Relaxed structures from a DFT study of gaseous AlMeCl; name: chloro(methyl)aluminium

They can include metastable forms and fragments. An ion may have rearranged or come apart. Learned potentials proposed many of the starting structures.

The neutral form of AlMeCl (1 Al, 1 C, 1 Cl and 3 H atoms, doublet), relaxed in ωB97X-D3(BJ):
6
pbc="F F F"
Al 0.681 0.034 1.208
C -0.11 0.426 -0.544
H -1.198 0.321 -0.471
H 0.248 -0.316 -1.266
H 0.126 1.424 -0.916
Cl 0.253 -1.889 1.989

The cation of AlMeCl (1 Al, 1 C, 1 Cl and 3 H atoms, charge +1, singlet), relaxed in ωB97X-D3(BJ):
6
pbc="F F F"
Al -0.914 -0.247 0.591
C 0.644 0.173 -0.415
H 0.518 -0.173 -1.444
H 0.8 1.255 -0.413
H 1.512 -0.32 0.03
Cl -2.56 -0.688 1.65

The anion of AlMeCl (1 Al, 1 C, 1 Cl and 3 H atoms, charge -1, singlet), relaxed in ωB97X-D3(BJ):
6
pbc="F F F"
Al 1.017 -0.072 1.19
C -0.048 0.452 -0.462
H -1.11 0.575 -0.207
H 0.006 -0.345 -1.217
H 0.306 1.385 -0.92
Cl -0.171 -1.995 1.616
